Relaxed structures from a DFT study of an O vacancy near the interface of amorphous Al2O3 on amorphous SiO2

They can include metastable forms and reference structures, such as a clean host or a free molecule. Learned potentials proposed many of the starting structures, and made any amorphous part.

A periodic cell (Al104O295Si70, charge +1, net moment 1 μB), relaxed in HSE06:
469
Lattice="11 11 0 -11 11 0 0 0 24.3453" pbc="T T T"
Al 2.362 8.39 0.045
Al -5.637 12.008 0.145
Al 5.352 12.009 0.102
Al 2.488 13.909 0.144
Al 2.38 19.412 0.065
Al 2.51 2.914 0.173
O 2.876 6.335 0.211
O 2.874 17.342 0.225
Si -3.889 7.401 0.256
Si 7.112 7.415 0.279
O 4.159 8.72 0.344
O 1.057 1.959 0.399
Si -2.116 5.136 0.418
O -6.817 8.713 0.373
O 1.033 12.953 0.37
Si -2.115 16.154 0.431
O -6.917 13.165 0.535
O 4.07 13.164 0.498
O -8.63 10.288 0.625
O 2.323 10.28 0.597
Al -5.008 15.815 0.605
Al 5.988 15.814 0.594
Al -10.128 11.219 0.768
Al 0.827 11.22 0.758
Al -0.481 2.795 0.867
Al -0.491 13.81 0.859
O -3.363 4.341 1.156
O -4.945 6.535 1.191
O 6.052 6.539 1.202
Al -1.165 7.744 1.209
O -2.921 8.292 1.248
O -1.542 12.523 1.21
O 9.455 12.513 1.19
O -3.359 15.354 1.166
Al -1.162 18.763 1.245
O 8.078 8.294 1.285
O -1.456 6.019 1.645
Al -7.171 10.018 1.629
Al 3.796 10.04 1.573
O 1.849 7.973 1.698
O 5.122 11.196 1.71
O -1.441 17.035 1.651
O 1.866 18.999 1.718
O 2.645 3.69 1.811
O -5.873 11.209 1.76
O 2.63 14.687 1.776
Al 2.381 6.299 1.945
Al 2.384 17.319 1.955
O -5.565 15.099 2.098
O 5.429 15.1 2.087
Al -6.822 13.933 2.213
Al 4.163 13.938 2.173
O -0.085 3.521 2.431
O -0.082 14.548 2.408
O -10.384 10.868 2.52
O 0.593 10.864 2.509
O -0.502 8.524 2.572
Al 8.494 12.234 2.553
Al -2.497 12.263 2.585
O -0.49 19.535 2.613
Al -3.601 9.093 2.817
Al 1.237 9.194 2.844
O -3.516 10.835 2.791
O 7.472 10.816 2.771
Al -5.571 6.774 2.925
Al 5.431 6.759 2.938
Al 7.401 9.072 2.869
Al 1.254 20.194 2.888
Al -3.884 4.094 2.992
Al -0.681 5.13 2.99
O 1.188 5.511 2.966
O 5.8 8.437 2.996
O -5.206 8.462 2.95
Al -3.875 15.104 3.016
Al -0.68 16.145 3.002
O 1.199 16.53 2.978
O -3.92 13.266 3.114
O 7.082 13.254 3.085
Al 1.52 3.67 3.23
O 3.686 6.406 3.196
O -7.936 9.893 3.206
O 3.052 9.875 3.15
Al 5.915 11.851 3.233
Al 1.515 14.676 3.206
O 3.688 17.43 3.2
Al -5.075 11.861 3.28
O 4.41 12.979 3.62
O -2.262 4.354 3.72
O -6.589 12.999 3.687
O -2.248 15.39 3.694
Al 0.307 0.878 3.934
O 1.66 1.984 3.932
O -4.625 5.613 3.933
Al 0.311 11.875 3.923
O 1.654 12.986 3.897
O 9.57 12.306 3.963
O -1.41 12.354 3.987
O -4.663 16.589 3.963
O -2.628 8.391 4.077
O 8.381 8.38 4.128
O -0.869 6.273 4.299
Al -0.826 8.005 4.306
O -0.842 17.269 4.33
Al -0.808 18.995 4.34
O 2.761 15.054 4.449
O 2.758 4.052 4.506
O 0.939 8.584 4.489
O 0.99 19.529 4.52
Al 3.855 10.278 4.649
Al -7.148 10.309 4.711
O -5.461 10.842 4.704
O 5.537 10.826 4.653
Al 3.054 5.744 4.788
Al 3.017 16.742 4.786
Al -7.857 13.34 5.046
Al 3.159 13.323 4.983
Al -1.906 5.217 5.319
Al -1.871 16.188 5.348
Al -1.648 2.315 5.391
O -0.158 3.217 5.42
O -10.766 10.86 5.45
Al -1.579 13.375 5.423
O -0.115 14.318 5.392
O 0.236 10.903 5.459
O 3.548 8.788 5.572
O 2.991 11.514 5.583
O -7.448 8.832 5.652
O -8.012 11.556 5.666
Al -4.795 5.949 5.756
Al -3.126 8.24 5.782
O 4.403 16.698 5.815
Al -4.796 16.932 5.782
O 4.376 5.746 5.908
Al 7.892 8.189 5.857
Al 1.861 8.333 5.916
O -3.005 6.405 6.041
O 1.918 6.582 6.003
O -3.004 17.364 6.036
Al 1.872 19.308 5.981
O -4.904 7.741 6.134
O 7.942 10.012 6.13
O -3.02 10.059 6.094
O -2.613 14.647 6.065
O -2.534 3.659 6.165
O 6.104 7.724 6.18
O -1.193 8.339 6.175
Al -4.487 11.05 6.235
Al 6.495 11.033 6.186
O 2.004 17.579 6.157
O -1.141 19.371 6.179
Al 9.675 10.35 6.425
Al -1.307 10.439 6.447
O 6.628 12.684 6.509
Al -9.438 11.099 6.583
Al 1.597 11.133 6.571
O -4.448 12.685 6.62
O -0.708 5.495 6.691
O 9.461 12.162 6.721
O 3.559 13.931 6.683
O -0.678 16.481 6.717
Al 4.72 8.54 6.849
O -1.495 12.243 6.757
Al -6.252 8.546 6.899
O -7.55 13.993 6.88
Al -0.287 3.853 7.017
Al 0.032 14.936 6.992
O -4.924 15.583 7.028
O 6.105 15.583 6.997
O 5.541 10.046 7.226
Al -3.877 14.18 7.159
Al 7.112 14.167 7.16
O 1.663 9.484 7.316
O -5.36 9.998 7.275
Al 4.339 15.542 7.254
Al 4.314 4.595 7.394
O -9.322 9.488 7.377
Al 1.587 5.881 7.618
Al -1.265 6.915 7.574
O 1.127 1.356 7.715
O 1.28 4.169 7.676
O 1.303 12.427 7.701
O 1.601 15.229 7.656
Al -1.203 17.867 7.65
Al 1.859 16.941 7.894
Al 2.186 2.748 8.159
O 9.987 10.403 8.222
O -0.875 10.476 8.189
Al 2.539 13.787 8.237
Al -0.622 1.218 8.327
O 3.212 5.79 8.303
Al -0.459 12.308 8.326
O 3.585 16.889 8.328
O -2.447 19.048 8.349
O -0.994 3.006 8.436
O 0.374 6.936 8.433
O -0.771 14.111 8.361
O -2.248 8.118 8.547
O 3.957 8.745 8.457
O -6.963 8.769 8.534
O 0.453 17.976 8.501
O -2.312 5.67 8.762
O -2.134 16.719 8.815
O -3.51 14.339 8.921
Al 2.392 9.329 8.979
Al -8.528 9.377 9.02
Al -5.265 9.636 9.02
Al 5.617 9.648 8.963
O 7.316 14.265 8.973
O 4.252 14.619 8.971
Al 8.726 9.6 9.119
Al -2.059 9.722 9.249
O -6.464 15.034 9.211
O -3.664 10.418 9.342
O 7.239 10.44 9.313
Al -1.899 15.053 9.323
Al -2.081 4.027 9.392
Al -3.25 6.994 9.442
Al -3.389 17.844 9.393
O 6.138 8.024 9.583
O -4.758 7.931 9.656
O 4.978 11.133 9.734
O -5.92 11.181 9.696
Al 5.804 14.637 9.85
O 1.929 2.702 9.918
O 1.963 13.691 9.932
Al -4.862 14.953 9.909
O 2.373 10.765 9.995
O -8.552 10.855 9.958
Al 3.411 5.204 10.059
Al 3.745 16.341 10.11
O 1.793 16.442 10.091
O -0.202 0.86 10.185
Al 0.613 6.835 10.198
O 1.93 8.07 10.223
O -0.148 12.042 10.17
O 1.582 5.359 10.293
O -4.518 16.636 10.277
Al 0.751 17.882 10.267
O 1.978 19.201 10.313
O 5.629 16.28 10.397
Al 6.577 11.644 10.541
Al -4.309 11.75 10.472
Al -9.404 12.194 10.8
Al 1.577 12.213 10.816
O -1.257 4.102 10.926
O 9.377 9.694 10.883
O -1.471 9.911 10.858
O 8.259 12.099 10.948
O -2.678 12.288 10.862
O -1.181 15.151 10.899
O 4.089 6.638 11.009
O -2.931 18.431 10.982
Al 3.963 10.724 11.11
Al -6.927 10.878 11.1
O 5.902 13.393 11.127
O -4.906 13.643 11.126
O 4.033 17.848 11.141
O -3.219 6.7 11.168
Al -5.125 6.971 11.237
O -0.694 7.229 11.203
Al 5.903 7.15 11.164
Si 9.619 11.341 11.22
Si -1.346 11.465 11.195
Al 1.52 14.955 11.233
Al 1.423 3.893 11.376
O -0.387 18.462 11.402
Si 2.994 7.788 11.488
Si -7.992 8.001 11.637
O 3.246 4.112 11.708
O 3.833 9.098 11.685
O 3.306 15.15 11.679
Si -1.758 19.167 11.742
O -7.211 9.34 11.821
O -5.177 11.089 11.919
O 5.754 10.888 11.963
O 3.013 11.835 12.102
O -7.924 11.97 12.072
O 0.871 2.268 12.16
Si -1.947 7.031 12.179
O 0.963 13.404 12.182
O -3.44 3.956 12.277
Si -1.855 4.236 12.427
Si -1.707 15.488 12.41
O -3.321 15.203 12.473
O 0.884 16.082 12.471
Si 6.388 13.956 12.634
O 2.057 7.235 12.655
O 10.165 11.485 12.72
O -0.854 11.732 12.708
Si -4.467 14.109 12.665
O 0.866 4.822 12.764
O -4.969 7.81 12.772
O 6.168 7.754 12.778
O 2.111 18.431 12.835
O -1.74 5.699 13.072
O -2.402 8.214 13.167
O -2.266 19.451 13.235
Si -0.257 1.905 13.314
Si 3.701 4.029 13.289
Si -0.208 13.095 13.31
O -5.692 14.943 13.322
O 5.268 14.874 13.345
Si 3.66 15.001 13.277
O -1.33 3.073 13.389
O -1.161 14.362 13.436
Si 6.041 11.221 13.523
Si -4.851 11.343 13.485
O 6.787 12.673 13.532
O -4.096 12.792 13.538
Si 1.623 17.026 13.532
Si 1.643 5.942 13.589
Si 3.193 12.043 13.727
Si -7.725 12.104 13.707
Si 7.179 8.435 13.823
Si -3.904 8.46 13.781
O -4.044 10.082 14.032
O 3.104 13.636 13.969
O -7.871 13.683 14.004
O 2.984 16.252 14.048
O 3.076 5.298 14.078
O 6.876 10.019 14.144
O 4.603 11.434 14.213
O -6.296 11.537 14.181
O -8.816 11.197 14.459
O 2.084 11.177 14.492
O 0.708 6.523 14.745
O 0.599 17.413 14.699
O 0.143 1.65 14.834
O 0.163 12.786 14.842
O -4.007 7.804 15.248
O 7.143 7.714 15.258
Si -9.893 11.606 15.599
Si 1.016 11.662 15.612
Si -0.002 6.576 16.182
O 0.16 10.442 16.173
Si -0.027 17.527 16.172
O 0.332 21.334 16.159
O -1.174 5.473 16.395
O -0.654 8.034 16.438
O -1.213 16.451 16.425
O -0.651 18.999 16.431
Si -4.14 7.87 16.848
O 1.812 12.336 16.817
O -9.155 12.359 16.787
Si 6.898 7.846 16.851
O 5.413 7.319 17.215
O 1.164 17.272 17.214
O 1.159 6.315 17.257
O -5.595 7.31 17.267
O -3.905 9.436 17.313
Si -0.325 9.37 17.28
O 7.124 9.423 17.279
Si -0.286 20.331 17.263
O -3.193 6.737 17.505
O -2.835 12.184 17.608
O 8.167 12.203 17.561
O -3.205 17.723 17.584
O 1.724 3.778 17.654
Si -2.145 5.535 17.703
O 1.703 14.758 17.685
Si -2.153 16.52 17.755
O -2.788 4.027 17.889
O -7.79 8.334 17.944
O 3.237 8.353 17.922
O -2.793 15.014 17.944
O 9.472 10.011 18.011
Si 7.986 10.608 18.041
Si 1.882 2.254 18.107
O -1.562 9.964 18.106
Si -3.035 10.595 18.096
Si 1.866 13.234 18.134
Si 1.874 5.272 18.235
O 3.432 5.714 18.248
Si 1.868 16.26 18.236
Si -6.778 7.12 18.311
Si 4.24 7.129 18.279
O 3.426 16.701 18.259
O 0.745 9.012 18.416
Si 8.022 13.541 18.541
O 0.715 19.96 18.457
Si -2.982 13.523 18.584
O -7.691 13.022 18.831
O 3.303 13.016 18.844
O -1.248 6.068 18.948
Si -8.792 9.005 19.008
Si 2.227 9.007 18.991
O -1.237 17.064 18.98
O 0.757 1.743 19.177
O -8.39 10.53 19.234
O 0.755 12.721 19.216
O -4.471 13.299 19.217
O 6.539 13.305 19.184
O 2.633 10.52 19.269
O 7.299 10.787 19.507
O -3.725 10.782 19.559
O 1.119 5.269 19.677
O 1.131 16.295 19.685
O -1.938 2.458 19.803
O 4.737 7.25 19.835
O -1.939 13.434 19.842
O -6.289 7.255 19.866
Si -7.675 11.802 19.897
Si 3.34 11.8 19.914
Si -4.675 11.969 20.141
Si 6.349 11.969 20.105
Si -0.33 5.755 20.245
O -6.175 11.416 20.204
O 4.849 11.422 20.188
O 2.361 8.11 20.335
Si -0.317 16.754 20.276
O 2.346 19.143 20.371
Si 0.801 1.417 20.781
Si 0.812 12.393 20.818
O -1.27 4.718 21.042
Si -7.335 7.527 21.08
Si 3.684 7.505 21.05
O -1.244 15.697 21.059
Si -1.42 3.15 21.187
O -8.617 12.245 21.162
O 2.402 12.239 21.186
Si -1.412 14.132 21.218
O -0.027 0.129 21.26
O -0.002 11.098 21.303
O -0.026 6.856 21.352
O -0.021 17.841 21.399
O 0.074 2.629 21.551
O 6.645 12.339 21.617
O 0.074 13.597 21.592
O -4.394 12.358 21.654
O 3.383 6.189 21.927
O 3.367 17.208 21.947
O 4.324 8.609 22.04
O -6.695 8.635 22.064
O -1.1 8.977 22.121
O -1.065 19.996 22.114
O -2.438 2.849 22.399
O -2.444 13.847 22.422
Si -0.904 10.514 22.532
Si 10.122 10.535 22.52
Si -0.013 7.868 22.595
Si 0.003 18.884 22.619
O -2.328 11.246 22.695
O 8.691 11.247 22.716
Si -3.294 12.526 22.804
Si 7.72 12.524 22.786
O 1.495 8.341 22.926
O 1.514 19.348 22.947
O 2.497 4.066 23.276
Si 3.433 5.363 23.313
Si 5.043 9.15 23.345
O 2.476 15.079 23.265
Si 3.417 16.37 23.323
Si -5.952 9.152 23.365
O -5.873 10.721 23.398
O 5.101 10.722 23.356
O -4.545 8.357 23.523
O 6.456 8.378 23.55
O -6.039 15.911 23.62
O 4.945 15.907 23.618
O -3.025 6.206 23.892
O -3.018 17.23 23.907
O -0.141 21.55 23.937
O -0.548 7.336 24.028
O -0.206 10.508 23.97
O 6.877 12.737 24.145
O -0.543 18.391 24.058
O -1.012 4.147 24.242
O -4.113 12.733 24.178
O -1.019 15.165 24.236

A periodic cell (Al104O295Si70), relaxed in HSE06:
469
Lattice="11 11 0 -11 11 0 0 0 24.3453" pbc="T T T"
Al 2.364 8.424 0.057
Al -5.644 12.004 0.127
Al 5.353 12.006 0.131
Al 2.374 19.41 0.057
Al 2.493 2.902 0.154
O 2.861 6.34 0.219
Al 2.493 13.909 0.155
O 2.875 17.338 0.216
Si -3.886 7.418 0.273
Si 7.112 7.418 0.259
O 1.035 1.949 0.378
Si -2.116 5.154 0.432
O -6.826 8.717 0.357
O 4.168 8.719 0.371
O 1.036 12.956 0.378
Si -2.125 16.149 0.417
O -6.927 13.159 0.511
O 4.072 13.163 0.514
O -8.644 10.29 0.612
O 2.356 10.299 0.61
Al -5.026 15.825 0.593
Al 5.987 15.825 0.601
Al -10.148 11.213 0.771
Al 0.851 11.222 0.775
Al -0.492 2.805 0.863
Al -0.496 13.803 0.86
O -3.376 15.355 1.143
O -3.365 4.356 1.159
O -4.95 6.547 1.194
O 6.052 6.548 1.186
Al -1.164 7.761 1.249
O -1.55 12.518 1.207
O 9.453 12.52 1.207
Al -1.16 18.756 1.232
O -2.92 8.303 1.274
O 8.082 8.306 1.255
Al -7.182 10.023 1.611
Al 3.814 10.03 1.614
O -1.458 17.032 1.639
O -1.452 6.035 1.656
O 1.849 8.001 1.705
O -5.868 11.194 1.735
O 5.129 11.199 1.739
O 1.866 18.993 1.706
O 2.628 3.681 1.779
O 2.631 14.691 1.781
Al 2.375 6.325 1.948
Al 2.382 17.313 1.948
O -5.579 15.104 2.08
O 5.428 15.105 2.087
Al -6.837 13.939 2.187
Al 4.165 13.945 2.188
O -0.086 3.544 2.411
O -0.09 14.54 2.407
O -10.388 10.853 2.522
O 0.608 10.861 2.523
O -0.491 8.526 2.617
Al -2.5 12.262 2.587
Al 8.506 12.262 2.588
O -0.481 19.516 2.603
Al 7.407 9.093 2.841
O -3.516 10.834 2.795
O 7.486 10.836 2.789
Al -5.575 6.77 2.935
Al 5.426 6.776 2.925
Al -3.598 9.091 2.853
Al 1.246 9.19 2.889
O 1.18 16.528 2.947
Al 1.256 20.181 2.886
Al -3.874 4.11 3.009
Al -0.685 5.142 3.006
O 1.189 5.53 2.962
O -5.199 8.453 2.976
O 5.804 8.457 2.967
Al -3.883 15.108 2.998
Al -0.691 16.142 2.989
O -3.926 13.268 3.095
O 7.082 13.27 3.104
Al 1.513 3.68 3.205
O 3.679 6.439 3.189
O -7.933 9.868 3.187
O 3.061 9.873 3.187
Al 1.507 14.682 3.206
O 3.68 17.428 3.199
Al -5.083 11.858 3.265
Al 5.921 11.863 3.263
O -6.593 12.98 3.636
O 4.409 12.989 3.637
O -2.247 4.383 3.7
O -2.256 15.388 3.68
Al 0.318 0.864 3.936
O 1.644 1.994 3.91
O -4.635 5.607 3.932
Al 0.311 11.873 3.938
O 1.648 12.992 3.903
O -4.649 16.605 3.925
O -1.409 12.351 3.985
O 9.599 12.351 3.986
O -2.613 8.391 4.104
O 8.392 8.392 4.091
O -0.836 6.264 4.336
Al -0.81 7.992 4.349
O -0.842 17.261 4.32
Al -0.805 18.987 4.337
O 2.766 4.062 4.435
O 2.748 15.065 4.448
O 0.971 8.55 4.528
O 0.979 19.539 4.526
Al -7.141 10.277 4.696
Al 3.861 10.283 4.691
O -5.458 10.827 4.687
O 5.543 10.835 4.684
Al 3.025 5.749 4.779
Al 3.027 16.747 4.797
Al -7.852 13.331 4.994
Al 3.149 13.334 4.992
Al -1.878 16.185 5.341
Al -1.584 2.374 5.421
O -0.132 3.334 5.414
Al -1.868 5.187 5.359
Al -1.591 13.366 5.426
O -0.133 14.319 5.401
O -10.753 10.884 5.467
O 0.238 10.889 5.467
O -7.44 8.801 5.639
O 3.559 8.802 5.624
O -8.014 11.526 5.606
O 2.986 11.528 5.602
O 4.398 5.714 5.821
Al -4.777 5.934 5.763
Al -3.116 8.21 5.811
Al 7.891 8.208 5.801
O 4.415 16.689 5.814
Al -4.787 16.939 5.753
O -3.002 6.386 6.01
Al 1.875 8.325 5.977
O -3.009 17.382 5.995
Al 1.873 19.319 5.986
O -2.614 3.645 6.076
O 1.992 6.585 6.124
O -3.027 10.031 6.122
O 7.978 10.034 6.109
O -2.629 14.643 6.054
O 2.007 17.583 6.148
O -4.898 7.722 6.176
O 6.105 7.727 6.16
O -1.169 8.338 6.204
Al -4.497 11.021 6.228
Al 6.509 11.025 6.224
O -1.164 19.335 6.185
Al 9.693 10.425 6.45
Al -1.312 10.422 6.468
Al -9.407 11.141 6.6
Al 1.59 11.143 6.589
O -4.437 12.66 6.592
O 6.577 12.661 6.605
O -0.703 5.485 6.741
O -1.504 12.227 6.75
O 9.507 12.233 6.745
O 3.544 13.948 6.688
O -7.48 13.956 6.685
O -0.703 16.482 6.715
Al -6.269 8.52 6.914
Al 4.732 8.519 6.894
Al -0.025 3.928 7.032
Al -0.005 14.938 7.007
O -4.913 15.585 6.998
O 6.109 15.584 7.014
Al -3.9 14.165 7.136
Al 7.117 14.161 7.159
Al 4.331 4.543 7.259
O -5.392 9.99 7.275
O 5.602 9.991 7.256
Al 4.353 15.54 7.263
O -9.309 9.506 7.368
O 1.689 9.509 7.356
Al -1.175 6.918 7.633
Al -1.171 17.908 7.616
O 1.27 1.45 7.71
O 1.545 4.228 7.685
O 1.275 12.454 7.696
O 1.567 15.23 7.66
Al 1.839 5.939 7.84
Al 1.865 16.935 7.888
O -0.879 10.491 8.211
O 10.116 10.48 8.191
Al 2.523 13.801 8.231
Al -0.488 1.31 8.337
Al 2.517 2.805 8.251
O 3.54 5.864 8.329
Al -0.482 12.322 8.332
O -0.86 14.114 8.346
O 3.588 16.881 8.317
O -0.87 3.107 8.382
O 0.473 6.96 8.466
O 3.997 8.749 8.523
O -7 8.757 8.546
O 0.47 17.964 8.464
O -2.226 19.116 8.518
O -2.199 8.129 8.571
O -2.279 16.695 8.732
O -2.285 5.702 8.754
O -3.65 14.307 8.929
Al -8.57 9.38 9.034
Al 2.432 9.385 9.017
Al -5.285 9.608 9.018
Al 5.711 9.604 8.996
O 7.364 14.294 8.96
O -6.749 14.605 8.967
O 4.271 14.626 8.978
Al 8.936 9.702 9.237
Al -2.02 4.052 9.341
Al -2.044 9.724 9.285
O 7.323 10.38 9.321
Al -2.023 15.038 9.307
Al -3.242 7.006 9.423
O -3.675 10.362 9.362
Al -3.249 17.995 9.394
O -4.774 7.905 9.623
O 6.226 7.911 9.604
O -5.932 11.146 9.705
O 5.056 11.119 9.7
Al 5.844 14.643 9.845
Al -5.17 14.651 9.82
O 1.936 2.722 9.944
O 1.958 13.728 9.923
O -8.569 10.861 9.974
O 2.43 10.864 9.963
Al 3.714 5.327 10.118
Al 3.754 16.331 10.102
O 1.795 16.451 10.084
O -0.165 1.024 10.177
O 1.759 5.445 10.174
Al 0.686 6.872 10.245
O -0.139 12.072 10.179
Al 0.687 17.858 10.244
O 1.895 8.209 10.303
O 1.893 19.201 10.333
O -5.395 16.285 10.372
O 5.634 16.282 10.403
Al 6.669 11.636 10.504
Al -4.323 11.668 10.498
O 9.52 9.858 10.847
Al -9.42 12.236 10.816
O -2.702 12.291 10.805
Al 1.599 12.256 10.817
O -1.232 15.098 10.85
O -1.252 4.151 10.898
O -1.461 9.953 10.892
O 8.293 12.211 10.916
O 4.002 6.861 11.101
Al -6.961 10.85 11.097
Al 4.024 10.82 11.091
O 5.922 13.397 11.113
O -5.031 13.46 11.125
O -3.24 17.697 11.111
O 4.012 17.853 11.116
O -3.214 6.737 11.15
Al 5.858 6.949 11.19
Al -5.132 6.964 11.222
O -0.678 7.257 11.184
Si 9.651 11.407 11.202
Si -1.355 11.517 11.193
Al 1.538 14.979 11.227
O -0.68 18.181 11.199
Al 1.539 3.951 11.283
Si 2.937 7.973 11.609
Si 2.964 18.984 11.622
O 3.339 4.15 11.683
O 3.319 15.152 11.685
O -7.256 9.319 11.821
O 3.696 9.312 11.856
O 5.806 10.894 11.912
O -5.175 10.96 11.932
O -7.909 11.974 12.073
O 3.077 11.952 12.073
Si -1.927 17.779 12.138
O 0.948 2.359 12.191
Si -1.937 7.063 12.154
O 0.969 13.438 12.182
O -3.413 3.952 12.288
Si -1.776 15.481 12.342
Si -1.835 4.275 12.4
O -3.353 15.048 12.363
O 0.893 16.086 12.465
O 0.922 4.948 12.606
Si 6.426 13.93 12.62
Si -4.515 14.006 12.622
O 10.187 11.618 12.71
O -0.921 11.843 12.711
O 2.007 7.37 12.762
O 6.019 7.719 12.761
O -4.978 7.774 12.776
O 2.082 18.42 12.834
O -1.733 5.74 13.05
O -2.41 8.237 13.15
Si -0.208 1.999 13.31
Si 3.727 4.034 13.278
Si -0.216 13.179 13.304
O -5.671 14.882 13.343
O 5.303 14.855 13.333
Si 3.696 14.989 13.278
O -2.39 18.854 13.27
O -1.252 3.191 13.413
O -1.124 14.488 13.442
Si 6.116 11.164 13.473
Si -4.879 11.272 13.491
O 6.824 12.64 13.518
O -4.106 12.71 13.509
Si 1.639 17.007 13.532
Si 1.659 5.981 13.565
Si 3.263 12.045 13.707
Si -7.734 12.114 13.703
Si 7.108 8.295 13.782
Si -3.911 8.422 13.784
O 3.091 5.315 14.039
O 7.002 9.936 13.996
O 3.166 13.631 14.008
O -7.866 13.697 13.997
O 3.004 16.241 14.046
O -4.084 10.029 14.092
O 4.663 11.375 14.167
O -6.315 11.521 14.183
O -8.832 11.215 14.458
O 2.119 11.201 14.452
O 0.603 17.387 14.696
O 0.168 1.726 14.844
O 0.707 6.41 14.775
O 0.182 12.826 14.821
O -3.983 7.74 15.246
O 6.937 7.71 15.275
Si -9.908 11.642 15.59
Si 1.036 11.678 15.56
O 0.174 10.445 16.097
Si -0.004 6.55 16.197
Si -0.027 17.532 16.162
O 0.292 21.382 16.154
O -1.193 5.473 16.438
O -0.629 8.03 16.4
O -1.223 16.465 16.415
O -0.633 19.012 16.407
Si -4.148 7.855 16.839
O 1.814 12.32 16.797
O -9.146 12.353 16.794
Si 6.835 7.851 16.868
O -5.608 7.296 17.247
Si -0.321 9.388 17.214
O 1.154 17.271 17.214
Si -0.297 20.35 17.244
O 1.133 6.312 17.306
O 5.39 7.287 17.308
O -3.929 9.432 17.282
O 7.081 9.432 17.286
O -3.206 6.747 17.545
O -2.862 12.203 17.571
O 8.155 12.201 17.575
O -3.203 17.753 17.56
O 1.687 3.768 17.689
Si -2.162 5.542 17.742
O 1.693 14.748 17.662
Si -2.167 16.54 17.74
O -2.802 4.032 17.924
O -7.806 8.312 17.924
O 3.198 8.33 17.939
O -2.812 15.034 17.931
O -1.575 9.988 18.013
O 9.444 9.989 18.003
Si -3.052 10.603 18.041
Si 7.965 10.602 18.045
Si 1.869 2.239 18.117
Si 1.864 13.222 18.109
Si 1.857 16.246 18.222
O 3.416 16.683 18.249
Si 1.839 5.258 18.279
O 3.397 5.696 18.314
Si -6.789 7.104 18.294
Si 4.195 7.115 18.338
O 0.725 9.065 18.386
O 0.711 19.986 18.44
Si -2.998 13.535 18.558
Si 8.017 13.538 18.558
O -7.703 13.026 18.849
O 3.301 13.013 18.824
O -1.275 6.077 18.994
Si -8.795 8.999 18.99
Si 2.194 9.019 18.989
O -1.247 17.08 18.966
O 0.75 1.698 19.181
O -8.367 10.516 19.217
O 0.754 12.711 19.194
O -4.479 13.303 19.206
O 6.535 13.305 19.203
O 2.641 10.521 19.266
O -3.725 10.782 19.515
O 7.29 10.783 19.518
O 1.082 5.25 19.72
O 1.114 16.274 19.669
O -1.938 2.446 19.816
O -6.298 7.241 19.848
O -1.946 13.439 19.809
O 4.681 7.273 19.89
Si -7.675 11.79 19.896
Si 3.338 11.808 19.906
Si -4.671 11.962 20.118
Si 6.346 11.968 20.12
O -6.172 11.415 20.196
O 4.842 11.433 20.202
Si -0.361 5.747 20.29
O 2.298 8.135 20.347
Si -0.328 16.751 20.259
O 2.344 19.139 20.356
Si 0.797 1.402 20.789
Si 0.809 12.405 20.8
O -1.272 15.704 21.036
O -1.309 4.706 21.074
Si -7.337 7.518 21.067
Si 3.613 7.534 21.086
Si -1.414 3.131 21.201
O -8.622 12.209 21.167
O 2.397 12.257 21.171
Si -1.425 14.137 21.189
O -0.055 0.139 21.295
O 0 11.112 21.3
O -0.047 6.835 21.406
O -0.012 17.827 21.388
O 0.097 2.644 21.535
O -4.371 12.328 21.631
O 6.647 12.339 21.631
O 0.066 13.615 21.558
O 3.324 6.207 21.943
O 3.363 17.199 21.936
O -6.679 8.617 22.049
O 4.259 8.636 22.076
O -1.086 8.991 22.123
O -1.063 19.976 22.106
O -2.401 2.791 22.426
O -2.452 13.847 22.397
Si -0.885 10.525 22.539
Si 10.1 10.51 22.54
Si -0.014 7.879 22.622
Si 0.011 18.869 22.61
O 8.654 11.189 22.743
O -2.309 11.253 22.713
Si -3.29 12.522 22.793
Si 7.718 12.493 22.808
O 1.499 8.35 22.938
O 1.52 19.345 22.932
O 2.479 4.066 23.268
Si 3.404 5.37 23.32
O 2.489 15.069 23.265
Si 3.423 16.367 23.318
Si -5.952 9.153 23.353
Si 5.031 9.153 23.361
O -5.889 10.723 23.371
O 5.112 10.723 23.377
O -4.538 8.377 23.539
O 6.441 8.366 23.524
O -6.061 15.925 23.608
O 4.954 15.916 23.614
O -3.016 6.23 23.904
O -3.016 17.233 23.889
O -0.172 10.521 23.969
O -0.169 21.515 23.96
O -0.546 7.38 24.063
O -0.528 18.373 24.05
O -1.021 4.163 24.24
O -4.123 12.735 24.154
O 6.877 12.73 24.162
O -1.029 15.154 24.231
